Relaxed surfaces of K7Mo3O13 (P-1)

Miller indices refer to the conventional cell with roughly a = 7.8 Å, b = 6.0 Å, c = 18.7 Å, alpha = 93.0°, beta = 92.0°, gamma = 90.2°. A slab's termination, or an adsorbate's site, needn't be the most stable one. Unless it was free, the lattice is the bulk crystal's, which may come from another functional.

A (100) slab with CH3 added as an adsorbate (CH3K14Mo6O26, net moment 1 μB), relaxed in r2SCAN+U with the first 14 atoms held:
50
Lattice="5.9612 0 0 0.9458 18.5762 0 0 0 23.4642" pbc="T T F"
O 5.159 17.647 6.513
K 2.918 16.022 6.698
K 4.796 6.052 7.062
O 2.113 5.973 7.425
K 1.99 8.764 7.749
O 1.94 14.113 8.148
O 5.015 8.396 8.177
Mo 5.647 17.608 8.195
O 3.589 10.914 8.296
K 5.231 13.466 8.261
O 2.373 3.242 8.419
O 6.411 10.949 8.385
O 1.397 17.162 8.382
Mo 1.755 4.847 8.766
Mo 4.989 10.04 8.903
O 4.657 16.356 8.987
O 4.432 0.554 9.066
K 1.654 0.911 9.103
O 5.957 4.841 9.061
O 2.621 5.416 10.195
K 2.07 11.801 10.224
O 2.035 8.745 10.302
K 2.488 15.489 10.387
K 4.344 3.213 10.697
K 4.777 6.961 10.694
O 4.945 9.933 10.659
O 4.302 13.203 10.748
O 1.482 2.555 11.438
K 5.055 17.623 11.612
O 2.465 18.284 11.664
O 0.918 13.869 11.914
Mo 1.927 8.675 12.058
Mo 5.126 13.745 12.207
Mo 0.997 1.205 12.47
O 5.183 1.181 12.578
O 0.534 7.715 12.56
O 4.44 15.312 12.609
K 1.772 5.121 12.654
O 3.339 7.865 12.711
O 1.826 10.329 12.759
O 4.393 4.478 13.084
K 4.962 9.906 13.238
O 4.835 12.608 13.552
K 2.122 12.63 13.861
O 1.7 1.415 14.073
H 5.283 6.1 14.064
C 4.554 5.28 14.19
K 4.082 2.375 14.529
H 3.629 5.813 14.511
H 4.904 4.732 15.111

A (100) slab with CH3 added as an adsorbate (CH3K14Mo6O26, net moment 1 μB), relaxed in r2SCAN+U with the first 14 atoms held:
50
Lattice="5.9612 0 0 0.9458 18.5762 0 0 0 23.4642" pbc="T T F"
O 5.159 17.647 6.513
K 2.918 16.022 6.698
K 4.796 6.052 7.062
O 2.113 5.973 7.425
K 1.99 8.764 7.749
O 1.94 14.113 8.148
O 5.015 8.396 8.177
Mo 5.647 17.608 8.195
O 3.589 10.914 8.296
K 5.231 13.466 8.261
O 2.373 3.242 8.419
O 6.411 10.949 8.385
O 1.397 17.162 8.382
Mo 1.755 4.847 8.766
Mo 4.989 10.042 8.901
O 4.371 0.549 9.048
O 5.956 4.84 9.042
O 4.663 16.334 8.953
K 1.566 0.917 9.257
O 2.622 5.416 10.197
K 2.094 11.825 10.207
O 2.012 8.792 10.314
K 2.579 15.427 10.339
K 4.412 3.044 10.517
K 4.901 6.984 10.662
O 4.941 9.929 10.657
O 4.373 13.187 10.737
O 0.263 1.162 11.527
K 5.277 17.944 11.751
O 1.029 13.816 11.857
Mo 1.983 8.735 12.071
Mo 5.232 13.801 12.148
O 4.639 15.428 12.416
O 2.643 2.842 12.619
O 6.017 3.678 12.57
O 0.571 7.831 12.618
O 3.385 7.856 12.68
H 1.909 17.323 12.715
Mo 0.983 2.173 12.834
K 2.009 5.396 12.784
O 1.961 10.388 12.775
O 2.323 0.266 13.142
K 4.981 10.004 13.221
C 2.555 17.725 13.533
O 4.894 12.761 13.562
H 3.206 16.884 13.824
K 2.202 12.715 13.881
H 1.873 17.933 14.378
O 0.5 1.774 14.495
K 3.844 1.774 14.648

A (100) slab with CH3 added as an adsorbate (CH3K14Mo6O26, net moment 1 μB), relaxed in r2SCAN+U with the first 14 atoms held:
50
Lattice="5.9612 0 0 0.9458 18.5762 0 0 0 23.4642" pbc="T T F"
O 5.159 17.647 6.513
K 2.918 16.022 6.698
K 4.796 6.052 7.062
O 2.113 5.973 7.425
K 1.99 8.764 7.749
O 1.94 14.113 8.148
O 5.015 8.396 8.177
Mo 5.647 17.608 8.195
O 3.589 10.914 8.296
K 5.231 13.466 8.261
O 2.373 3.242 8.419
O 6.411 10.949 8.385
O 1.397 17.162 8.382
Mo 1.755 4.847 8.766
Mo 4.989 10.039 8.904
O 5.955 4.845 9.047
O 4.656 16.358 8.987
O 4.435 0.555 9.065
K 1.655 0.915 9.101
O 2.614 5.421 10.196
K 2.072 11.797 10.225
O 2.063 8.76 10.313
K 2.489 15.483 10.379
K 4.366 3.212 10.633
K 4.782 6.927 10.713
O 4.953 9.942 10.661
O 4.293 13.222 10.751
O 1.378 2.615 11.36
K 5.045 17.637 11.624
O 2.492 18.366 11.699
O 0.912 13.88 11.912
Mo 1.943 8.682 12.066
Mo 5.122 13.757 12.209
Mo 0.968 1.293 12.454
O 5.159 1.199 12.583
O 0.54 7.728 12.554
O 4.435 15.321 12.62
K 1.784 5.148 12.667
O 3.345 7.859 12.729
O 1.842 10.333 12.773
O 4.44 4.509 12.964
K 4.969 9.912 13.237
O 4.835 12.616 13.551
H 5.144 6.232 13.903
K 2.121 12.644 13.859
O 1.672 1.608 14.042
C 4.71 5.239 14.096
K 4.086 2.451 14.508
H 3.815 5.451 14.736
H 5.429 4.736 14.802
